Relaxed structures from a DFT study of the aqueous cleavage of the Hf-O bond of Hf(OH)3-OAl(OH)2(H2O) (a cluster model of doped or mixed HfO2) by water; 3 further explicit waters, hydrolysis

They can include metastable forms and fragments. Learned potentials proposed many of the starting structures.

The reactants' complex (1 Al, 15 H, 1 Hf and 11 O atoms, singlet), relaxed in B3LYP-D4 in a continuum of water:
28
pbc="F F F"
O 0.203 -0.375 -2.881
Al 1.323 0.83 -2.24
O 2.474 0.157 -1.077
O 2.001 1.807 -3.513
O 0.232 1.776 -1.15
Hf -0.943 1.18 0.633
O -0.436 2.87 1.588
O -1.591 0.046 2.216
O -2.69 1.883 -0.035
O 1.071 0.238 1.14
O -1.213 -0.669 -0.653
O -0.635 -3.079 0.392
O 0.186 -1.858 2.677
H 0.561 -1.174 -3.292
H 3.004 -0.613 -1.32
H 1.693 0.098 0.361
H 2.752 2.378 -3.303
H 0.385 3.075 2.054
H -2.528 -0.18 2.307
H -3.345 1.447 -0.596
H 0.203 2.734 -1.291
H 1.029 -0.589 1.67
H -1.031 -1.565 -0.256
H -0.758 -0.663 -1.546
H -1.417 -3.632 0.537
H -0.329 -2.818 1.294
H -0.564 -1.198 2.687
H 0.364 -2.108 3.596

The products' complex (1 Al, 15 H, 1 Hf and 11 O atoms, singlet), relaxed in B3LYP-D4 in a continuum of water:
28
pbc="F F F"
O 0.888 4.365 -0.728
Al 0.369 2.714 -0.472
O -1.167 2.294 -1.257
O 0.168 2.24 1.225
O 1.584 1.612 -1.146
Hf -0.77 -1.783 0.01
O -2.341 -2.328 1.134
O -1.24 -2.878 -1.607
O 0.595 -3.053 0.844
O 0.653 -0.759 -1.391
O -2.037 -0.003 -0.528
O 0.135 -0.335 1.438
O 2.293 -1.676 2.404
H 0.332 5.078 -0.384
H -1.275 2.479 -2.2
H 1.054 0.177 -1.278
H -0.506 2.685 1.757
H -3.248 -1.998 1.101
H -0.775 -2.918 -2.453
H 0.736 -3.951 0.513
H 2.486 1.644 -0.8
H 0.549 -0.913 -2.342
H -2.831 0.16 0.002
H -1.695 0.908 -0.851
H 0.985 -0.61 1.863
H 0.121 0.679 1.372
H 3.123 -1.492 1.937
H 1.815 -2.337 1.837
